Relaxed structures from a DFT study of the etch step (*O)3SiCl + HF(g) + H2O(g) → (*O)3SiF + HCl(g) + H2O(g) (HF replacing Cl, with H2O as the proton's relay) on α-cristobalite SiO2(101) with 4.9 single silanols per nm²

They can include metastable forms, forms that only their symmetry keeps from distorting, and reference structures, such as a clean host or a free molecule. Many lattices were held, and may come from another functional. Learned potentials proposed many of the starting structures, and made any amorphous part.

A slab (1 F, 15 H, 63 O and 32 Si atoms), relaxed in r2SCAN+rVV10 with the first 40 atoms held:
111
Lattice="12.8567 0 0 -2.0524 12.6918 0 0 0 25" pbc="T T F"
H 7.08 2.814 6
H 3.353 5.987 6
H -0.375 9.16 6
H 8.755 12.333 6
H 1.73 0.184 6.474
H 10.859 3.357 6.474
H 7.132 6.53 6.474
H 3.405 9.703 6.474
O 5.86 1.102 7.332
O 2.133 4.275 7.332
O 11.262 7.448 7.332
O 7.535 10.621 7.332
Si 6.589 2.542 7.355
Si 2.862 5.715 7.355
Si -0.866 8.888 7.355
Si 8.264 12.061 7.355
Si 2.254 0.295 7.843
O 9.267 0.518 7.774
Si 11.383 3.467 7.843
O 5.539 3.691 7.774
Si 7.656 6.64 7.843
O 1.812 6.864 7.774
Si 3.929 9.813 7.843
O 10.941 10.037 7.774
O 0 2.816 7.898
O 9.129 5.989 7.898
O 5.402 9.162 7.898
O 1.675 12.335 7.898
Si 5.232 0.017 8.345
O 2.383 1.84 8.29
Si 1.505 3.19 8.345
O 11.512 5.013 8.29
Si 10.634 6.363 8.345
O 7.785 8.186 8.29
Si 6.907 9.536 8.345
O 4.058 11.358 8.29
O 7.806 2.577 8.414
O 4.078 5.75 8.414
O 0.351 8.923 8.414
O 9.481 12.096 8.414
Si 9.108 1.722 8.846
O 10.41 2.676 8.865
Si 5.379 4.892 8.85
O 6.68 5.849 8.865
Si 1.649 8.065 8.859
O 2.954 9.02 8.866
Si 10.776 11.238 8.851
O -0.772 12.188 8.868
O 5.263 0.627 9.84
O 1.546 3.817 9.832
O 10.675 7.019 9.815
O 6.906 10.169 9.832
O 8.923 1.149 10.344
O 5.202 4.295 10.342
O 10.521 10.68 10.343
O 1.451 7.498 10.359
O 0.134 2.1 11.226
O 9.216 5.337 11.193
Si 4.612 0.381 11.293
Si 0.888 3.534 11.273
Si 10.004 6.752 11.251
O 5.475 8.531 11.304
Si 6.277 9.934 11.299
O 1.772 11.663 11.304
O 3.592 1.597 11.615
O -0.149 4.719 11.621
O 8.982 7.948 11.6
O 5.283 11.157 11.665
Si 9.442 1.378 11.859
Si 5.706 4.527 11.865
Si 1.935 7.671 11.9
Si 11.065 10.823 11.861
O -0.325 10.173 11.955
O 10.896 0.722 12.083
O 7.175 3.907 12.113
O 3.41 7.051 12.095
O 9.585 2.943 12.228
O 5.81 6.092 12.219
Si 8.721 4.304 12.344
O 2.029 9.224 12.333
O -1.638 12.379 12.3
O 5.772 0.422 12.425
Si 12.442 1.073 12.361
O 2.041 3.537 12.413
O 11.167 6.742 12.374
Si 4.944 7.449 12.398
O 7.464 9.95 12.396
Si 1.179 10.593 12.381
Si 3.404 2.736 12.749
Si -0.383 5.865 12.746
O 8.381 0.646 12.829
O 4.662 3.742 12.83
O 0.898 6.844 12.833
Si 8.763 9.06 12.761
O 10.047 10.042 12.844
Si 5.084 12.32 12.764
O -0.238 1.783 13.822
O 8.942 5.001 13.802
O 5.079 8.029 13.899
O 1.272 11.199 13.879
H 1.101 12.136 14.017
H 9.85 4.97 14.142
O 3.169 1.992 14.189
O -0.763 5.153 14.163
H 5.96 8.233 14.236
O 8.426 8.332 14.173
F 4.936 11.692 14.198
H 0.613 1.658 14.258
H -0.412 4.268 14.316
H 8.709 7.415 14.28
H 3.85 2.098 14.858
